Relaxed structures from a DFT study of OBO adsorbed on Rh(111)

They can include metastable forms and reference structures, such as a clean host or a free molecule. Learned potentials proposed many of the starting structures, and made any amorphous part.

A slab (BO2Rh64), relaxed in rev-vdW-DF2 with the first 32 atoms held:
67
Lattice="10.7803 0 0 -5.3901 9.336 0 0 0 22.5" pbc="T T F"
Rh 0 1.556 6
Rh 2.695 1.556 6
Rh 5.39 1.556 6
Rh 8.085 1.556 6
Rh -1.347 3.89 6
Rh 1.347 3.89 6
Rh 4.043 3.89 6
Rh 6.738 3.89 6
Rh -2.695 6.224 6
Rh 0 6.224 6
Rh 2.695 6.224 6
Rh 5.39 6.224 6
Rh -4.043 8.558 6
Rh -1.348 8.558 6
Rh 1.348 8.558 6
Rh 4.043 8.558 6
Rh 1.347 0.778 8.2
Rh 4.043 0.778 8.2
Rh 6.738 0.778 8.2
Rh 9.433 0.778 8.2
Rh 0 3.112 8.2
Rh 2.695 3.112 8.2
Rh 5.39 3.112 8.2
Rh 8.085 3.112 8.2
Rh -1.347 5.446 8.2
Rh 1.347 5.446 8.2
Rh 4.043 5.446 8.2
Rh 6.738 5.446 8.2
Rh -2.695 7.78 8.2
Rh 0 7.78 8.2
Rh 2.695 7.78 8.2
Rh 5.39 7.78 8.2
Rh 2.694 0.003 10.359
Rh 10.769 0.001 10.357
Rh 1.344 2.34 10.359
Rh 4.038 2.337 10.363
Rh 6.733 2.335 10.362
Rh 9.425 2.335 10.362
Rh -0.001 4.675 10.36
Rh 2.688 4.684 10.383
Rh 5.383 4.673 10.363
Rh 8.079 4.671 10.362
Rh -1.347 7.006 10.358
Rh 1.347 7.009 10.396
Rh 4.024 7 10.384
Rh 6.728 7.005 10.362
Rh 0.004 9.331 10.382
Rh 2.678 9.33 10.385
Rh -0.004 1.562 12.526
Rh 2.683 1.56 12.527
Rh 5.374 1.579 12.525
Rh 8.088 1.579 12.526
Rh -1.355 3.894 12.528
Rh 1.333 3.88 12.523
Rh 4.045 3.877 12.525
Rh 6.736 3.896 12.528
Rh -2.702 6.229 12.525
Rh -0.042 6.212 12.522
Rh 5.408 6.228 12.529
Rh -4.049 8.566 12.525
Rh -1.378 8.564 12.525
Rh 4.067 8.578 12.517
Rh 2.714 6.195 12.602
Rh 1.323 8.601 12.601
B 2 7.4 14.643
O 2.657 6.296 14.731
O 1.351 8.509 14.732

A slab (BO2Rh64), relaxed in rev-vdW-DF2 with the first 32 atoms held:
67
Lattice="10.7803 0 0 -5.3901 9.336 0 0 0 22.5" pbc="T T F"
Rh 0 1.556 6
Rh 2.695 1.556 6
Rh 5.39 1.556 6
Rh 8.085 1.556 6
Rh -1.347 3.89 6
Rh 1.347 3.89 6
Rh 4.043 3.89 6
Rh 6.738 3.89 6
Rh -2.695 6.224 6
Rh 0 6.224 6
Rh 2.695 6.224 6
Rh 5.39 6.224 6
Rh -4.043 8.558 6
Rh -1.348 8.558 6
Rh 1.348 8.558 6
Rh 4.043 8.558 6
Rh 1.347 0.778 8.2
Rh 4.043 0.778 8.2
Rh 6.738 0.778 8.2
Rh 9.433 0.778 8.2
Rh 0 3.112 8.2
Rh 2.695 3.112 8.2
Rh 5.39 3.112 8.2
Rh 8.085 3.112 8.2
Rh -1.347 5.446 8.2
Rh 1.347 5.446 8.2
Rh 4.043 5.446 8.2
Rh 6.738 5.446 8.2
Rh -2.695 7.78 8.2
Rh 0 7.78 8.2
Rh 2.695 7.78 8.2
Rh 5.39 7.78 8.2
Rh 10.776 0.002 10.363
Rh 1.345 2.334 10.359
Rh 4.04 2.331 10.359
Rh 6.731 2.331 10.359
Rh 9.426 2.334 10.359
Rh -0.006 4.677 10.357
Rh 2.688 4.674 10.362
Rh 5.385 4.672 10.362
Rh 8.081 4.674 10.361
Rh -1.351 7.02 10.385
Rh 1.34 7.019 10.383
Rh 4.035 7.006 10.363
Rh 6.734 7.005 10.363
Rh -2.689 9.335 10.382
Rh -0.006 9.332 10.396
Rh 2.678 9.334 10.383
Rh -0.01 1.564 12.527
Rh 2.675 1.579 12.525
Rh 5.38 1.598 12.521
Rh 8.087 1.573 12.523
Rh -1.354 3.89 12.526
Rh 1.338 3.891 12.525
Rh 4.035 3.893 12.525
Rh 6.73 3.894 12.528
Rh -2.713 6.21 12.526
Rh -0.005 6.193 12.517
Rh 2.701 6.206 12.528
Rh 5.384 6.223 12.528
Rh -4.071 8.561 12.525
Rh 4.055 8.563 12.524
Rh -1.397 8.558 12.6
Rh 1.382 8.556 12.602
B -0.02 8.567 14.646
O -1.305 8.57 14.731
O 1.264 8.553 14.731

A slab (BO2Rh64), relaxed in rev-vdW-DF2 with the first 32 atoms held:
67
Lattice="10.7803 0 0 -5.3901 9.336 0 0 0 22.5" pbc="T T F"
Rh 0 1.556 6
Rh 2.695 1.556 6
Rh 5.39 1.556 6
Rh 8.085 1.556 6
Rh -1.347 3.89 6
Rh 1.347 3.89 6
Rh 4.043 3.89 6
Rh 6.738 3.89 6
Rh -2.695 6.224 6
Rh 0 6.224 6
Rh 2.695 6.224 6
Rh 5.39 6.224 6
Rh -4.043 8.558 6
Rh -1.348 8.558 6
Rh 1.348 8.558 6
Rh 4.043 8.558 6
Rh 1.347 0.778 8.2
Rh 4.043 0.778 8.2
Rh 6.738 0.778 8.2
Rh 9.433 0.778 8.2
Rh 0 3.112 8.2
Rh 2.695 3.112 8.2
Rh 5.39 3.112 8.2
Rh 8.085 3.112 8.2
Rh -1.347 5.446 8.2
Rh 1.347 5.446 8.2
Rh 4.043 5.446 8.2
Rh 6.738 5.446 8.2
Rh -2.695 7.78 8.2
Rh 0 7.78 8.2
Rh 2.695 7.78 8.2
Rh 5.39 7.78 8.2
Rh 2.691 0.005 10.363
Rh 5.386 0.016 10.383
Rh 8.075 0.007 10.361
Rh 10.775 0.003 10.362
Rh 1.345 2.336 10.361
Rh 4.049 2.332 10.384
Rh 6.726 2.341 10.396
Rh 9.422 2.339 10.361
Rh -0.01 4.672 10.36
Rh 2.696 4.667 10.356
Rh 5.395 4.663 10.384
Rh 8.07 4.664 10.383
Rh -1.355 7.006 10.36
Rh 1.34 7.008 10.36
Rh 4.039 7.003 10.361
Rh 6.731 7.003 10.363
Rh 8.111 1.541 12.523
Rh -0.007 1.561 12.526
Rh 2.662 1.559 12.529
Rh -1.335 3.896 12.526
Rh 1.335 3.898 12.524
Rh 3.999 3.915 12.521
Rh -2.696 6.243 12.524
Rh -0.006 6.228 12.527
Rh 2.682 6.231 12.524
Rh 5.371 6.251 12.528
Rh -1.364 8.549 12.523
Rh 1.348 8.544 12.526
Rh -4.053 8.564 12.527
Rh 4.034 8.561 12.526
Rh 5.362 1.53 12.596
Rh 6.746 3.928 12.596
O 5.377 1.636 14.73
B 6.022 2.747 14.65
O 6.664 3.859 14.729
